Relaxed structures: I4/mmm Cs2HgO2(110) on F-43m SiGe(110)

3 cells of Cs2HgO2(110) on 6 of SiGe(110), with [1-1-1] along [1-10]; the film is strained by +0.3% and −4.0% in the plane and +0.6% along its normal. The learned potential PET-MAD placed the film on the substrate, for up to three pairs of terminations. DFT then relaxed up to 6 Å on each side of the interface, with the rest of the substrate held and the rest of the film rigid, and the same atoms of each slab alone.

The interface (36 Cs, 72 Ge, 12 H, 18 Hg, 36 O and 72 Si atoms), relaxed in r2SCAN+rVV10:
246
Lattice="7.8213 0 0 0 16.5915 0 0 0 56" pbc="T T F"
H 1.962 3.64 7.226
H 5.872 3.64 7.226
H 1.962 9.171 7.226
H 5.872 9.171 7.226
H 1.962 14.701 7.226
H 5.872 14.701 7.226
H 0.014 0.519 7.256
H 3.924 0.519 7.256
H 0.014 6.05 7.256
H 3.924 6.05 7.256
H 0.014 11.581 7.256
H 3.924 11.581 7.256
Si 0.007 1.399 8.463
Si 3.918 1.399 8.463
Ge 1.963 2.748 8.478
Ge 5.874 2.748 8.478
Si 0.007 6.929 8.463
Si 3.918 6.929 8.463
Ge 1.963 8.278 8.478
Ge 5.874 8.278 8.478
Si 0.007 12.46 8.463
Si 3.918 12.46 8.463
Ge 1.963 13.809 8.478
Ge 5.874 13.809 8.478
Ge 0.007 0.002 10.398
Ge 3.918 0.002 10.398
Si 1.961 4.153 10.397
Si 5.872 4.153 10.397
Ge 0.007 5.533 10.398
Ge 3.918 5.533 10.398
Si 1.961 9.684 10.397
Si 5.872 9.684 10.397
Ge 0.007 11.063 10.398
Ge 3.918 11.063 10.398
Si 1.961 15.214 10.397
Si 5.872 15.214 10.397
Si 0.003 1.384 12.351
Si 3.913 1.384 12.351
Ge 1.959 2.767 12.353
Ge 5.87 2.767 12.353
Si 0.003 6.914 12.351
Si 3.913 6.914 12.351
Ge 1.959 8.297 12.353
Ge 5.87 8.297 12.353
Si 0.003 12.445 12.351
Si 3.913 12.445 12.351
Ge 1.959 13.828 12.353
Ge 5.87 13.828 12.353
Ge 0 0 14.307
Ge 3.911 0 14.307
Si 1.955 4.148 14.307
Si 5.866 4.148 14.307
Ge 0 5.53 14.307
Ge 3.911 5.53 14.307
Si 1.955 9.678 14.307
Si 5.866 9.678 14.307
Ge 0 11.061 14.307
Ge 3.911 11.061 14.307
Si 1.955 15.209 14.307
Si 5.866 15.209 14.307
Si 0 1.383 16.262
Si 3.911 1.383 16.262
Ge 1.955 2.765 16.262
Ge 5.866 2.765 16.262
Si 0 6.913 16.262
Si 3.911 6.913 16.262
Ge 1.955 8.296 16.262
Ge 5.866 8.296 16.262
Si 0 12.444 16.262
Si 3.911 12.444 16.262
Ge 1.955 13.826 16.262
Ge 5.866 13.826 16.262
Ge 0 0 18.217
Ge 3.911 0 18.217
Si 1.955 4.148 18.217
Si 5.866 4.148 18.217
Ge 0 5.53 18.217
Ge 3.911 5.53 18.217
Si 1.955 9.678 18.217
Si 5.866 9.678 18.217
Ge 0 11.061 18.217
Ge 3.911 11.061 18.217
Si 1.955 15.209 18.217
Si 5.866 15.209 18.217
Si 0 1.383 20.173
Si 3.911 1.383 20.173
Ge 1.955 2.765 20.173
Ge 5.866 2.765 20.173
Si 0 6.913 20.173
Si 3.911 6.913 20.173
Ge 1.955 8.296 20.173
Ge 5.866 8.296 20.173
Si 0 12.444 20.173
Si 3.911 12.444 20.173
Ge 1.955 13.826 20.173
Ge 5.866 13.826 20.173
Ge 0 0 22.128
Ge 3.911 0 22.128
Si 1.955 4.148 22.128
Si 5.866 4.148 22.128
Ge 0 5.53 22.128
Ge 3.911 5.53 22.128
Si 1.955 9.678 22.128
Si 5.866 9.678 22.128
Ge 0 11.061 22.128
Ge 3.911 11.061 22.128
Si 1.955 15.209 22.128
Si 5.866 15.209 22.128
Si 0 1.383 24.083
Si 3.911 1.383 24.083
Ge 1.955 2.765 24.083
Ge 5.866 2.765 24.083
Si 0 6.913 24.083
Si 3.911 6.913 24.083
Ge 1.955 8.296 24.083
Ge 5.866 8.296 24.083
Si 0 12.444 24.083
Si 3.911 12.444 24.083
Ge 1.955 13.826 24.083
Ge 5.866 13.826 24.083
Si 1.926 9.724 25.988
Si 5.848 9.672 26.033
Ge 7.777 11.077 26.045
Si 1.955 15.198 26.046
Si 5.88 15.199 26.029
Ge 3.922 16.581 26.043
Ge 0.016 0.017 26.085
Si 1.973 4.132 26.056
Si 5.868 4.143 26.073
Ge 0.008 5.527 26.051
Ge 3.908 5.546 26.052
Ge 3.9 11.066 26.05
Si 0 6.927 27.986
Si 3.87 6.996 27.967
Ge 5.868 8.315 27.994
Ge 1.899 8.371 27.954
Si 3.845 12.438 28.023
Ge 1.893 13.816 27.995
Ge 5.824 13.805 28.021
Si 4.064 1.277 28.059
Si 0.041 1.411 28.079
Ge 2.077 2.696 28.055
Ge 5.925 2.8 28.083
Si 7.82 12.369 28.06
Si 2.143 4.611 29.454
Si 5.529 15.67 29.496
Si 1.704 10.054 29.641
Si 5.994 4.331 29.938
Ge 3.929 10.916 29.949
Ge 7.753 16.448 29.97
Ge 0.151 5.752 30.077
Ge 4.089 5.809 30.05
Si 5.842 9.474 30.069
Si 1.847 14.965 30.067
Ge 3.538 0.122 30.196
Ge 7.55 11.223 30.244
O 5.868 3.596 31.446
O 4.107 11.77 31.57
O 7.777 0.58 31.684
Hg 4.506 4.594 32.658
Hg 5.576 10.789 32.697
Cs 5.443 14.181 32.739
Hg 1.562 16.307 32.665
Cs 0.854 3.291 32.761
Cs 2.986 8.057 32.852
Cs 1.712 12.475 33.04
Cs 6.973 7.48 33.137
Cs 5.155 1.228 33.156
O 3.115 15.603 33.62
O 3.295 5.31 34.006
O 6.806 10.175 34.105
O 0.674 2.776 35.844
O 5.97 13.997 35.91
Hg 2.547 2.167 36.001
O 3.246 8.475 35.98
Hg 5.053 7.715 36.106
Cs 4.408 11.312 36.15
Hg 7.776 13.243 36.08
O 4.418 1.574 36.182
Cs 5.913 4.138 36.161
Cs 1.691 5.789 36.208
O 6.875 6.963 36.162
Cs 0.686 9.645 36.226
O 1.776 12.514 36.199
Cs 6.97 0.246 36.283
Cs 3.39 15.117 36.286
Cs 4.714 1.389 39.257
Cs 0.344 2.988 39.256
O 5.745 4.552 39.254
Hg 3.834 4.959 39.258
O 1.92 5.354 39.26
Cs 7.321 6.919 39.257
Cs 2.951 8.518 39.256
O 0.531 10.082 39.254
Hg 6.442 10.49 39.258
O 4.527 10.885 39.26
Cs 2.107 12.45 39.257
Cs 5.558 14.049 39.256
O 3.138 15.613 39.254
Hg 1.227 16.02 39.258
O 7.134 16.415 39.26
Cs 6.861 0.223 42.356
O 4.442 1.786 42.353
Hg 2.531 2.194 42.358
O 0.616 2.589 42.36
Cs 6.017 4.154 42.357
Cs 1.647 5.753 42.356
O 7.049 7.317 42.353
Hg 5.138 7.725 42.358
O 3.223 8.12 42.36
Cs 0.803 9.685 42.357
Cs 4.254 11.284 42.356
O 1.835 12.847 42.353
Hg 7.745 13.255 42.358
O 5.83 13.65 42.36
Cs 3.41 15.215 42.357
Cs 4.664 1.334 45.468
Cs 0.391 3.047 45.468
Cs 7.271 6.864 45.468
Cs 2.998 8.577 45.468
Cs 2.057 12.395 45.468
Cs 5.606 14.108 45.468
O 7.207 0.116 45.569
O 5.667 4.268 45.564
Hg 3.831 4.958 45.556
O 1.993 5.646 45.569
O 0.452 9.799 45.564
Hg 6.438 10.489 45.556
O 4.6 11.177 45.569
O 3.059 15.329 45.564
Hg 1.224 16.019 45.556
O 4.346 1.469 48.527
O 0.694 2.899 48.535
O 6.953 7 48.527
O 3.301 8.43 48.535
O 1.739 12.53 48.527
O 5.908 13.96 48.535
Hg 2.522 2.185 48.556
Hg 5.129 7.715 48.556
Hg 7.736 13.246 48.556
Cs 6.889 0.304 48.673
Cs 5.982 4.066 48.663
Cs 1.675 5.835 48.673
Cs 0.768 9.596 48.663
Cs 4.282 11.365 48.673
Cs 3.375 15.127 48.663

The strained slab of I4/mmm Cs2HgO2(110) alone (36 Cs, 18 Hg and 36 O atoms), relaxed in r2SCAN+rVV10:
90
Lattice="7.8213 0 0 0 16.5915 0 0 0 28.8" pbc="T T F"
Cs 4.64 1.281 6.575
Cs 0.324 3.053 6.569
Cs 7.248 6.811 6.575
Cs 2.932 8.584 6.569
Cs 2.034 12.342 6.576
Cs 5.537 14.114 6.569
O 7.17 0.109 6.713
O 5.614 4.224 6.711
Hg 3.785 4.932 6.699
O 1.957 5.64 6.713
O 0.4 9.754 6.712
Hg 6.393 10.462 6.7
O 4.564 11.17 6.714
O 3.005 15.285 6.712
Hg 1.177 15.993 6.699
Cs 6.868 0.263 9.75
O 4.321 1.49 9.66
Hg 2.484 2.172 9.665
O 0.647 2.853 9.658
Cs 5.922 4.079 9.748
O 6.928 7.021 9.66
Hg 5.091 7.702 9.665
O 3.254 8.383 9.658
Cs 0.708 9.609 9.748
O 1.713 12.551 9.661
Hg 7.698 13.233 9.665
O 5.861 13.914 9.658
Cs 3.315 15.14 9.748
Cs 1.653 5.793 9.75
Cs 4.26 11.324 9.75
Cs 4.67 1.371 12.849
Cs 0.3 2.97 12.848
O 5.702 4.534 12.846
Hg 3.791 4.941 12.85
Cs 7.277 6.901 12.849
Cs 2.907 8.5 12.848
O 0.488 10.064 12.846
Hg 6.398 10.472 12.85
Cs 2.063 12.432 12.849
Cs 5.514 14.031 12.848
O 3.095 15.594 12.846
Hg 1.184 16.002 12.85
O 1.876 5.336 12.852
O 4.484 10.867 12.852
O 7.091 16.397 12.852
Cs 6.818 0.204 15.948
O 4.399 1.768 15.946
Hg 2.488 2.176 15.95
Cs 5.974 4.136 15.949
Cs 1.604 5.735 15.948
O 7.006 7.299 15.946
Hg 5.095 7.706 15.95
Cs 0.76 9.666 15.949
Cs 4.211 11.265 15.948
O 1.792 12.829 15.946
Hg 7.702 13.237 15.95
Cs 3.367 15.197 15.949
O 0.573 2.571 15.952
O 3.18 8.101 15.952
O 5.787 13.632 15.952
Cs 4.621 1.316 19.06
Cs 0.348 3.029 19.06
Hg 3.788 4.94 19.149
Cs 7.228 6.846 19.06
Cs 2.955 8.559 19.06
Hg 6.395 10.471 19.149
Cs 2.014 12.377 19.06
Cs 5.562 14.09 19.06
Hg 1.181 16.001 19.149
O 7.164 0.098 19.162
O 5.623 4.25 19.156
O 1.95 5.628 19.162
O 0.409 9.78 19.156
O 4.557 11.159 19.162
O 3.016 15.311 19.156
O 4.303 1.451 22.119
Hg 2.479 2.167 22.148
O 0.651 2.881 22.127
O 6.91 6.982 22.119
Hg 5.086 7.697 22.148
O 3.258 8.411 22.127
O 1.696 12.512 22.119
Hg 7.693 13.228 22.148
O 5.865 13.942 22.127
Cs 6.846 0.286 22.265
Cs 5.939 4.047 22.256
Cs 1.632 5.817 22.265
Cs 0.725 9.578 22.256
Cs 4.239 11.347 22.265
Cs 3.332 15.108 22.256
